Relaxed structures from a DFT study of these cases:
- an O vacancy near the interface of amorphous Al2O3 on amorphous In3GaZn2O8
- an O vacancy with added H near the interface of amorphous Al2O3 on amorphous In3GaZn2O8

They can include metastable forms and reference structures, such as a clean host or a free molecule. Learned potentials proposed many of the starting structures, and made any amorphous part.

A periodic cell (Al52Ga10HIn30O157Zn20, charge +1), relaxed in r2SCAN:
270
Lattice="11 0 0 0 11 0 0 0 26.1985" pbc="T T T"
O 0.41 10.122 0.201
In 8.406 3.433 0.286
O 7.528 9.39 0.279
In 2.568 3.731 0.57
Zn 6.921 0.145 0.844
Zn 3.54 0.375 0.756
Ga 5.666 4.775 0.991
O 9.402 5.121 0.963
In 3.867 7.606 1.015
O 5.936 2.915 1.115
In 9.41 9.133 1.118
O 1.499 7.751 1.157
O 3.924 5.197 1.369
In 0.241 6.08 1.368
Zn 0.08 2.496 1.576
O 9.212 2.248 1.743
O 3.289 9.774 1.791
O 3.282 2.083 1.908
Zn 1.367 9.653 1.963
O 1.092 4.037 2.255
O 5.892 0.01 2.484
O 0.869 0.857 2.549
O 9.419 7.506 2.452
O 6.662 5.393 2.55
Zn 8.627 5.703 2.646
O 8.856 10.543 2.581
In 5.276 1.975 2.863
H 6.321 4.693 3.197
O 4.044 7.285 3.18
Zn 4.011 5.25 3.388
Ga 10.352 0.155 3.455
Ga 2.314 1.609 3.464
Zn 8.879 2.737 3.553
O 0.603 6.57 3.61
O 0.24 9.481 3.623
In 4.333 9.54 3.578
O 5.121 3.771 3.913
O 7.177 1.952 3.953
O 9.454 4.523 4.055
Ga 10.207 7.774 4.137
O 3.699 0.573 4.222
Zn 2.359 7.201 4.234
In 7.313 10.74 4.217
In 0.671 4.49 4.285
O 6.149 8.997 4.372
O 10.048 1.508 4.618
O 2.689 5.335 4.831
In 6.46 7.041 4.843
O 1.775 2.648 4.885
O 8.575 7.183 5.078
O 2.958 8.822 5.185
Zn 1.168 9.543 5.379
In 6.322 2.966 5.604
O 6.871 5.108 5.714
O 8.831 10.192 5.654
O 10.872 8.136 5.908
O 6.337 0.593 6.022
Zn 4.319 0.656 6.072
In 9.016 5.007 6.107
O 0.24 4.896 6.312
In 2.939 4.098 6.407
O 5.068 6.947 6.385
In 9.173 1.088 6.498
Zn 1.146 1.647 6.491
O 4.459 2.6 6.496
O 8.126 3.022 6.735
In 8.934 8.452 6.925
O 1.119 10.719 6.864
Zn 0.425 6.627 7.084
In 3.855 8.374 7.146
Zn 5.82 5.485 7.38
O 10.593 2.154 7.462
O 4.273 10.412 7.605
O 9.412 6.425 7.681
O 2.113 2.792 7.793
O 1.804 7.831 7.871
O 7.155 8.746 7.991
In 6.441 10.779 7.992
O 4.108 4.771 8.157
Ga 0.928 9.53 8.229
O 8.371 0.59 8.398
In 4.016 2.561 8.685
O 10.176 9.158 8.783
O 5.941 1.744 8.868
In 7.776 2.795 8.851
O 6.812 4.831 8.932
In 0.358 3.027 9.144
Zn 8.628 5.613 9.274
O 4.355 8.132 9.267
O 9.421 3.864 9.725
Zn 2.3 7.555 9.833
O 1.808 9.691 9.848
In 6.552 8.212 9.944
In 3.954 10.173 9.903
O 3.246 1.129 10.026
In 4.816 5.201 10.125
In 9.222 0.086 10.218
O 6.092 10.275 10.176
Ga 10.163 8.06 10.343
O 10.836 1.33 10.35
O 1.837 3.758 10.392
O 8.501 7.225 10.404
O 0.545 6.923 10.604
Zn 1.475 0.446 10.687
O 4.642 3.241 10.72
Zn 5.947 1.629 10.912
O 7.929 1.687 10.879
O 3.207 6.341 11.069
O 6.015 6.525 11.159
O 9.853 9.524 11.517
Ga 2.996 2.74 11.556
In 1.433 5.321 11.842
In 9.199 2.968 11.874
O 3.721 9.564 12.021
Zn 7.873 6.397 12.137
O 2.077 1.298 12.33
In 4.486 7.513 12.307
O 10.835 4.011 12.402
O 7.913 4.539 12.574
O 6.253 8.611 12.645
O 5.284 1.25 12.683
O 2.905 4.084 12.828
Zn 5.502 10.372 12.82
O 9.983 1.391 13.278
Ga 9.909 8.971 13.301
O 8.69 7.572 13.484
Ga 0.8 1.436 13.6
O 0.61 8.378 13.721
In 2.437 9.48 13.652
O 0.911 5.662 14.012
O 3.39 7.543 14.006
Al 10.941 4.23 14.129
Ga 5.869 2.075 14.193
O 5.666 3.917 14.242
Al 7.517 4.229 14.27
O 7.684 2.422 14.445
Zn 3.829 4.502 14.355
In 7.118 8.502 14.572
O 1.275 10.95 14.582
O 0.897 2.882 14.727
O 6.332 10.447 14.671
O 9.39 9.922 14.82
Al 0.732 7.089 14.94
O 9.416 4.515 14.969
In 9.112 1.076 15.204
O 7.263 5.712 15.345
O 3.033 9.389 15.728
O 5.224 1.574 15.911
O 4.027 5.765 15.896
Al 8.958 5.955 15.941
O 10.187 7.249 15.85
Al 3.619 7.636 15.852
O 5.6 7.68 15.933
O 1.897 6.883 16.219
Al 6.121 0.065 16.282
O 2.977 3.518 16.271
Al 9.741 8.954 16.308
Al 1.781 10.523 16.275
Al 5.751 5.846 16.38
Al 1.192 2.636 16.481
O 8.056 8.466 16.619
O 10.357 2.056 16.686
Al 2.35 5.185 16.679
O 7.803 0.395 16.789
O 2.023 1.142 16.883
Al 4.515 2.87 16.937
O 0.253 9.718 16.953
O 0.614 4.296 17.062
O 5.718 4.174 17.213
Al 9.759 3.558 17.44
O 5.471 9.853 17.39
O 8.872 5.139 17.514
Al 6.512 8.276 17.477
O 3.83 7.757 17.847
O 8.018 2.87 17.853
O 6.603 6.4 17.96
Al 7.247 4.449 18.112
O 2.552 10.262 18.229
Al 4.054 9.412 18.329
Al 7.899 1.211 18.351
O 4.183 2.026 18.433
O 2.526 5.294 18.43
Al 2.521 1.136 18.704
Al 0.801 9.613 18.691
O 1.396 2.554 18.838
Al 2.681 6.956 18.92
Al 1.103 4.359 19.091
O 6.452 0.6 19.183
O 10.162 3.482 19.237
O 1.302 7.989 19.167
O 6.797 8.548 19.235
O 10.126 9.079 19.299
O 9.298 0.878 19.392
O 0.03 5.73 19.514
O 0.737 0.18 19.614
Al 10.863 1.839 19.578
Al 7.198 6.821 19.675
Al 5.042 1.546 19.938
O 7.479 4.736 19.879
Al 10.648 7.431 19.934
Al 9.411 5.037 20.01
O 8.903 6.807 20.042
O 4.497 9.372 20.125
Al 6.364 9.991 20.291
Al 9.47 10.348 20.289
O 3.334 0.887 20.39
O 3.428 6.764 20.499
O 5.865 2.85 20.947
O 1.878 4.281 20.875
O 5.921 6.402 20.863
O 7.956 10.183 21.091
Al 4.795 7.776 21.226
O 0.411 1.898 21.315
Al 6.106 4.66 21.305
O 5.536 0.36 21.392
Al 0.911 0.175 21.519
Al 3.76 10.49 21.468
Al 2.941 5.497 21.615
O 2.061 9.814 21.58
O 9.741 4.687 21.729
O 0.124 7.431 21.653
O 10.373 10.376 21.792
O 6.138 8.77 21.927
Al 1.399 3.085 22.078
Al 6.438 1.681 22.232
O 4.376 4.619 22.239
Al 1.69 8.14 22.412
Al 0.12 5.767 22.571
O 3.638 8.193 22.562
Al 7.546 9.459 22.649
O 8.124 2.143 22.664
O 7.138 4.786 22.849
O 1.904 6.303 22.781
Al 8.705 3.873 22.898
O 2.801 2.407 22.979
O 0.678 4.061 23.291
O 3.945 10.868 23.3
O 1.012 0.426 23.456
Al 4.162 3.399 23.513
O 8.942 8.782 23.518
Al 10.409 9.896 23.467
O 7.039 10.965 23.593
O 5.579 2.315 23.666
Al 2.648 0.873 23.878
O 0.732 8.775 23.886
O 10.107 5.933 24.019
Al 8.366 1.179 24.191
Al 4.133 7.833 24.19
Al 6.572 5.674 24.304
O 5.012 6.358 24.34
Al 5.385 10.687 24.315
O 9.29 3.47 24.529
O 9.796 0.23 24.565
Al 9.27 7.329 24.573
O 5.447 8.986 24.701
Al 10.984 4.075 24.891
O 7.557 7.001 25.003
Al 0.488 0.687 25.334
O 4.075 3.358 25.297
O 2.842 8.156 25.302
O 2.319 0.813 25.566
O 7.471 1.678 25.635
Al 5.689 2.395 25.557
O 6.646 4.474 25.613
Al 1.079 8.454 25.656
O 5.168 0.625 25.806
O 0.315 2.431 25.807
O 1.112 4.996 25.922
O 10.293 7.818 25.921
Al 6.446 8.137 25.901

A periodic cell (Al52Ga10HIn30O157Zn20, charge +1), relaxed in r2SCAN:
270
Lattice="11 0 0 0 11 0 0 0 26.1985" pbc="T T T"
O 0.33 10.056 0.226
O 7.493 9.451 0.258
In 8.331 3.48 0.404
In 2.603 3.776 0.656
Zn 3.567 0.352 0.779
Zn 6.979 0.226 0.873
O 9.346 5.142 0.982
In 3.836 7.607 1.044
In 9.372 9.097 1.082
O 5.975 3.011 1.2
Ga 5.757 4.904 1.186
O 1.434 7.715 1.152
O 3.949 5.216 1.419
In 0.191 6.048 1.421
O 9.217 2.219 1.743
Zn 0.085 2.465 1.653
O 3.26 9.743 1.806
O 3.272 2.05 1.903
Zn 1.344 9.592 1.99
O 1.085 4.025 2.276
O 9.478 7.493 2.404
O 5.874 0.053 2.46
O 0.863 0.816 2.563
O 6.607 5.745 2.603
O 8.841 10.526 2.555
Zn 8.538 5.731 2.666
In 5.257 2.005 2.899
O 4.017 7.259 3.193
Zn 4.073 5.221 3.447
Ga 10.328 0.117 3.469
Ga 2.321 1.558 3.476
Zn 8.859 2.732 3.561
O 0.59 6.54 3.627
O 0.226 9.454 3.638
In 4.322 9.5 3.594
O 7.153 1.96 3.951
O 9.451 4.513 4.006
Ga 10.193 7.744 4.132
O 3.667 0.496 4.243
O 4.75 3.578 4.17
In 7.294 10.697 4.191
In 0.656 4.465 4.329
Zn 2.341 7.168 4.252
O 6.172 8.931 4.26
O 10.029 1.493 4.607
In 6.407 6.892 4.562
O 1.77 2.602 4.889
O 2.647 5.328 4.857
O 8.542 7.138 5.008
O 2.953 8.778 5.201
Zn 1.162 9.5 5.386
In 6.324 2.908 5.631
O 8.849 10.162 5.606
O 6.852 5.022 5.659
O 10.847 8.105 5.911
O 6.358 0.509 6.01
Zn 4.329 0.532 6.072
In 8.963 5.014 6.059
In 3.131 3.933 6.231
O 0.112 4.857 6.318
O 5.145 6.936 6.271
In 9.167 1.052 6.487
Zn 1.182 1.605 6.524
O 4.519 2.418 6.602
O 8.14 2.977 6.747
In 8.876 8.412 6.865
O 1.187 10.674 6.869
Zn 0.398 6.581 7.073
In 3.888 8.275 7.123
Zn 5.868 5.501 7.32
O 10.62 2.007 7.516
O 4.299 10.317 7.615
O 2.128 2.846 7.745
O 9.364 6.436 7.662
O 1.796 7.775 7.871
O 7.166 8.741 8.013
In 6.442 10.761 8.016
O 4.172 4.735 8.084
Ga 0.935 9.482 8.222
O 8.368 0.564 8.397
In 4.008 2.553 8.701
O 10.181 9.16 8.801
O 5.954 1.719 8.913
In 7.788 2.78 8.853
O 6.831 4.832 8.909
In 0.379 3.036 9.101
Zn 8.638 5.607 9.257
O 4.37 8.044 9.251
O 9.444 3.862 9.722
Zn 2.293 7.506 9.821
O 1.813 9.664 9.846
In 6.566 8.173 9.943
In 3.949 10.122 9.869
O 3.253 1.095 10.002
In 4.827 5.21 10.054
In 9.273 0.077 10.187
O 6.07 10.222 10.211
Ga 10.167 8.052 10.345
O 10.848 1.365 10.397
O 1.821 3.748 10.404
O 8.512 7.2 10.428
O 0.543 6.91 10.632
Zn 1.487 0.447 10.658
O 4.636 3.255 10.721
Zn 5.964 1.639 10.92
O 7.958 1.678 10.885
O 3.208 6.308 11.069
O 6.025 6.485 11.17
O 9.862 9.513 11.53
Ga 3 2.747 11.552
In 9.252 2.955 11.852
In 1.427 5.31 11.862
O 3.735 9.53 12.006
Zn 7.886 6.371 12.152
O 2.111 1.286 12.318
In 4.491 7.476 12.298
O 10.829 4.036 12.474
O 5.314 1.227 12.685
O 7.987 4.53 12.658
O 6.258 8.574 12.666
O 2.891 4.068 12.845
Zn 5.526 10.345 12.756
O 10.018 1.391 13.286
Ga 9.929 8.949 13.302
O 8.71 7.549 13.515
Ga 0.837 1.437 13.585
In 2.462 9.468 13.638
O 0.63 8.369 13.744
O 3.402 7.545 14.01
O 0.94 5.645 14.081
Ga 5.892 2.022 14.207
Al 10.967 4.216 14.203
O 5.668 3.873 14.268
Al 7.495 4.189 14.309
Zn 3.832 4.461 14.361
O 7.7 2.398 14.486
In 7.14 8.52 14.566
O 1.306 10.942 14.564
O 0.931 2.853 14.747
O 6.325 10.448 14.68
O 9.401 9.911 14.821
Al 0.757 7.093 14.972
In 9.165 1.067 15.198
O 9.495 4.447 15.189
O 7.29 5.676 15.38
O 3.065 9.391 15.75
Al 3.635 7.636 15.845
O 5.25 1.565 15.943
O 4.038 5.765 15.884
O 10.214 7.259 15.881
O 5.613 7.683 15.935
Al 8.967 5.99 15.998
Al 1.8 10.526 16.244
Al 6.148 0.061 16.296
O 3.006 3.515 16.269
O 1.924 6.901 16.255
Al 9.759 8.962 16.316
Al 5.753 5.846 16.379
Al 1.232 2.619 16.503
O 8.073 8.446 16.625
O 10.397 2.035 16.71
Al 2.369 5.184 16.67
O 7.844 0.378 16.78
O 2.079 1.125 16.881
Al 4.54 2.878 16.941
O 0.283 9.735 16.94
O 0.652 4.306 17.029
O 5.723 4.191 17.227
Al 9.791 3.628 17.297
O 5.501 9.862 17.442
Al 6.523 8.258 17.473
O 8.898 5.218 17.6
O 8.051 2.931 17.744
O 3.855 7.742 17.877
O 6.599 6.415 17.961
Al 7.258 4.479 18.106
Al 7.953 1.291 18.277
Al 4.06 9.393 18.335
O 2.587 10.275 18.291
O 2.542 5.282 18.428
O 4.193 2.077 18.456
Al 2.56 1.155 18.7
Al 0.818 9.635 18.678
O 1.419 2.56 18.804
Al 2.659 6.947 18.907
O 6.471 0.729 19.093
O 10.192 3.508 19.145
Al 1.091 4.366 19.064
O 1.307 8.015 19.157
O 6.797 8.563 19.237
O 10.123 9.1 19.255
O 9.282 0.914 19.383
Al 10.862 1.869 19.53
O 0.049 5.769 19.451
O 0.713 0.194 19.598
Al 7.202 6.819 19.671
O 7.462 4.759 19.874
Al 9.424 5.051 19.906
Al 10.642 7.452 19.897
Al 5.054 1.631 19.966
O 8.906 6.826 20.017
Al 6.387 10.161 20.046
O 4.581 9.365 20.177
Al 9.465 10.367 20.243
O 3.352 0.925 20.398
O 3.38 6.775 20.513
O 1.829 4.305 20.893
O 5.906 6.435 20.854
O 5.875 2.876 21.003
O 7.902 10.121 20.986
Al 4.751 7.757 21.209
O 5.595 0.367 21.321
O 0.402 1.918 21.281
Al 6.114 4.681 21.344
Al 0.89 0.194 21.485
Al 3.773 10.534 21.456
O 9.794 4.679 21.612
Al 2.897 5.507 21.638
O 0.103 7.468 21.62
O 2.065 9.838 21.553
O 10.323 10.421 21.77
Al 1.331 3.116 22.093
Al 6.502 1.694 22.308
O 4.339 4.638 22.257
O 6.23 8.59 22.271
Al 1.65 8.172 22.395
Al 0.042 5.8 22.521
O 3.646 8.218 22.567
Al 7.632 9.641 22.636
O 8.15 2.329 22.692
O 1.84 6.329 22.794
O 7.123 4.891 22.889
O 2.726 2.439 23.024
Al 8.797 4.168 22.988
H 5.86 8.552 23.181
O 0.585 4.082 23.325
O 3.97 10.937 23.256
O 0.986 0.411 23.417
O 6.996 0.093 23.505
Al 4.124 3.406 23.535
O 8.946 8.902 23.531
Al 10.431 10.001 23.473
O 5.554 2.354 23.691
O 9.707 5.909 23.755
Al 2.617 0.858 23.863
O 0.704 8.804 23.866
Al 4.024 7.845 24.234
Al 8.582 1.571 24.265
O 4.94 6.402 24.327
Al 5.392 10.814 24.329
Al 6.503 5.727 24.353
Al 9.15 7.376 24.502
O 9.816 0.337 24.584
O 9.339 3.367 24.597
O 5.37 9.062 24.674
Al 0.083 3.844 24.978
O 7.454 7.099 25.007
O 4.029 3.366 25.32
O 2.751 8.152 25.318
Al 0.511 0.598 25.409
O 2.329 0.617 25.54
O 7.463 1.766 25.646
Al 5.679 2.497 25.605
O 6.596 4.54 25.67
Al 1 8.41 25.652
O 5.173 0.705 25.835
O 10.242 7.754 25.825
O 0.422 2.325 25.876
O 1.061 4.946 25.944
Al 6.361 8.222 25.938

A periodic cell (Al52Ga10HIn30O157Zn20, charge +3), relaxed in HSE06:
270
Lattice="11 0 0 0 11 0 0 0 26.1985" pbc="T T T"
In 8.899 3.319 0.103
O 0.74 10.2 0.095
In 2.53 3.441 0.478
Zn 3.494 0.306 0.666
O 7.082 8.751 0.704
O 9.349 5.114 0.944
In 3.179 7.236 1.105
O 1.127 7.603 1.063
O 5.855 2.854 1.211
Ga 5.738 4.698 1.189
H 6.58 9.437 1.207
O 3.875 5.109 1.326
In 9.166 8.805 1.289
Zn 7.658 0.888 1.499
In 0.205 5.752 1.511
O 3.213 9.64 1.704
Zn 10.976 2.134 1.819
O 3.199 1.903 1.947
O 8.975 2.238 1.873
Zn 1.251 9.805 1.971
O 0.992 3.808 2.276
O 6.134 10.954 2.286
O 9.35 7.266 2.544
O 8.896 10.468 2.455
Zn 8.431 5.498 2.609
O 6.5 5.667 2.579
O 0.807 0.629 2.808
In 5.191 1.788 2.861
O 3.837 7.164 3.034
Zn 4.043 5.025 3.369
Ga 2.323 1.433 3.548
In 4.192 9.301 3.523
O 0.6 6.361 3.607
O 0.173 9.252 3.626
Zn 8.773 2.683 3.73
Ga 10.175 10.844 3.809
O 7.083 1.789 3.982
O 9.412 4.452 4.045
O 4.787 3.421 4.079
O 6.091 8.795 4.093
O 3.768 0.36 4.186
Ga 10.198 7.536 4.177
In 0.647 4.286 4.339
In 7.165 10.565 4.261
Zn 2.319 6.982 4.355
O 10.002 1.459 4.646
In 6.478 6.807 4.594
O 2.681 5.149 4.817
O 1.792 2.477 4.951
O 8.528 7.097 5.117
O 2.934 8.635 5.17
Zn 1.154 9.353 5.387
O 8.963 10.153 5.39
In 6.265 2.873 5.59
O 6.862 4.944 5.644
O 10.861 7.961 5.915
Zn 4.376 0.437 6.075
O 6.404 0.361 6.072
In 8.971 4.909 6.115
O 5.116 6.848 6.195
In 3.066 3.853 6.315
O 0.139 4.787 6.282
In 9.132 1.026 6.53
Zn 1.151 1.52 6.612
O 4.503 2.337 6.584
O 8.061 2.907 6.75
O 1.111 10.578 6.829
In 8.95 8.303 6.911
Zn 0.404 6.472 7.144
In 3.905 8.178 7.118
Zn 5.849 5.435 7.301
O 10.569 2.076 7.49
O 4.316 10.199 7.58
O 9.395 6.297 7.691
O 2.121 2.748 7.818
O 1.823 7.699 7.85
O 7.203 8.674 7.919
O 4.158 4.662 8.06
In 6.46 10.691 8.079
Ga 0.946 9.408 8.219
O 8.392 0.495 8.431
In 4.02 2.461 8.713
O 10.202 9.008 8.718
O 5.97 1.674 8.948
In 7.76 2.766 8.874
O 6.808 4.812 8.901
In 0.336 2.971 9.164
O 4.432 7.922 9.182
Zn 8.63 5.547 9.314
O 9.402 3.795 9.774
Zn 2.214 7.478 9.835
In 6.567 8.057 9.833
O 1.839 9.575 9.822
O 3.342 0.944 9.941
In 3.984 9.992 9.85
In 4.743 5.228 10.033
O 6.103 10.079 10.155
In 9.232 0.141 10.298
O 10.932 1.222 10.296
Ga 10.114 8.047 10.342
O 1.733 3.81 10.424
O 8.477 7.172 10.422
O 0.474 6.898 10.647
Zn 1.6 0.412 10.652
O 4.546 3.263 10.693
Zn 5.902 1.673 10.949
O 7.936 1.712 10.934
O 3.166 6.329 11.059
O 5.975 6.473 11.149
O 9.809 9.512 11.508
Ga 2.926 2.894 11.592
In 1.341 5.366 11.9
In 9.14 3.023 11.982
O 3.733 9.514 11.992
Zn 7.812 6.468 12.207
O 2.098 1.398 12.278
In 4.473 7.46 12.307
O 10.78 4.042 12.53
O 5.337 1.212 12.7
O 7.942 4.619 12.731
O 6.212 8.531 12.753
Zn 5.51 10.322 12.797
O 2.869 4.202 12.861
O 10.021 1.439 13.307
Ga 9.914 9.002 13.31
O 8.692 7.621 13.541
Ga 0.848 1.504 13.585
In 2.459 9.461 13.626
O 0.612 8.413 13.734
O 3.39 7.554 14.008
O 0.877 5.705 14.071
Ga 5.905 2.016 14.217
O 5.627 3.866 14.289
Al 10.957 4.252 14.258
Al 7.408 4.23 14.351
Zn 3.809 4.49 14.411
O 7.712 2.452 14.466
O 1.349 10.988 14.503
In 7.137 8.577 14.609
O 6.371 10.523 14.684
O 0.943 2.899 14.781
O 9.411 9.984 14.823
Al 0.74 7.147 14.972
In 9.181 1.139 15.233
O 9.536 4.473 15.315
O 7.294 5.681 15.448
O 3.083 9.444 15.699
Al 3.641 7.692 15.839
O 4.045 5.825 15.913
O 10.207 7.313 15.893
O 5.269 1.614 15.954
Al 8.972 6.039 16.043
O 5.637 7.725 15.951
O 1.926 6.962 16.232
Al 1.824 10.581 16.191
Al 6.18 0.121 16.303
O 3.014 3.587 16.293
Al 9.764 9.023 16.303
Al 5.747 5.91 16.431
Al 1.248 2.688 16.555
O 8.084 8.513 16.635
O 10.414 2.107 16.75
Al 2.37 5.263 16.681
O 7.855 0.474 16.806
O 2.091 1.17 16.844
Al 4.552 2.93 16.943
O 0.303 9.787 16.89
O 0.668 4.408 17.06
Al 9.809 3.716 17.28
O 5.724 4.246 17.27
O 5.534 9.922 17.418
Al 6.535 8.334 17.489
O 8.937 5.301 17.671
O 8.073 3.007 17.793
O 3.875 7.843 17.834
O 6.611 6.473 17.993
Al 7.273 4.55 18.124
O 2.6 10.313 18.241
Al 7.938 1.357 18.323
Al 4.101 9.488 18.322
O 4.192 2.087 18.433
O 2.527 5.407 18.427
Al 0.838 9.693 18.612
Al 2.549 1.179 18.662
O 1.439 2.63 18.715
Al 2.715 7.06 18.887
Al 1.165 4.427 19.104
O 1.282 8.04 19.091
O 6.482 0.756 19.184
O 10.255 3.631 19.171
O 10.148 9.214 19.23
O 6.808 8.624 19.253
O 9.329 1.027 19.373
O 0.782 0.279 19.514
Al 10.899 1.952 19.464
Al 7.231 6.905 19.677
Al 5.042 1.667 19.933
O 7.477 4.823 19.898
Al 9.418 5.114 19.927
O 0.186 5.777 19.943
O 8.967 6.891 19.911
Al 10.661 7.579 19.895
O 4.538 9.499 20.137
Al 6.383 10.127 20.225
Al 9.512 10.486 20.231
O 3.321 0.999 20.404
O 3.539 6.884 20.436
O 2.169 4.247 20.751
O 6.004 6.523 20.935
O 5.839 2.983 20.968
O 7.979 10.323 21.013
O 0.518 1.996 21.218
Al 4.848 7.893 21.231
Al 6.143 4.779 21.327
Al 1.004 0.274 21.37
O 5.554 0.485 21.398
Al 3.04 5.582 21.515
Al 3.801 10.632 21.469
O 0.063 7.733 21.602
O 2.126 9.892 21.564
O 9.597 4.837 21.692
O 10.445 10.552 21.708
Al 1.525 3.172 21.966
O 6.148 8.896 21.958
Al 0.13 5.922 22.137
Al 6.445 1.819 22.213
Al 1.688 8.239 22.347
O 4.439 4.817 22.373
O 1.876 6.424 22.491
Al 7.588 9.592 22.544
O 3.694 8.162 22.641
O 8.145 2.178 22.727
Al 8.69 3.908 22.838
O 7.099 4.79 22.907
O 2.841 2.514 22.971
O 0.732 4.25 23.026
O 9.002 8.934 23.333
O 3.892 10.969 23.314
Al 10.526 10.044 23.371
O 1.022 0.477 23.516
Al 4.219 3.463 23.518
O 7.033 10.958 23.627
O 5.615 2.356 23.673
Al 2.627 1.035 23.914
O 10.462 6.27 23.856
O 0.779 8.837 23.857
Al 8.317 1.093 24.191
Al 9.402 7.534 24.33
Al 4.111 7.957 24.291
Al 5.354 10.866 24.314
O 9.446 3.913 24.404
Al 6.675 5.595 24.428
O 9.776 0.212 24.531
Al 0.044 4.721 24.534
O 7.745 7.016 24.737
O 5.349 9.171 24.799
O 5.305 6.714 24.9
O 4.144 3.498 25.275
Al 0.428 0.732 25.354
O 2.791 7.995 25.409
Al 6.476 8.017 25.433
O 2.252 1.322 25.603
O 7.563 1.777 25.63
Al 5.743 2.485 25.616
Al 0.953 8.531 25.637
O 5.042 0.79 25.746
O 6.681 4.451 25.738
O 10.086 8.187 25.794
O 1.116 4.842 25.916
O 10.812 2.184 26.102
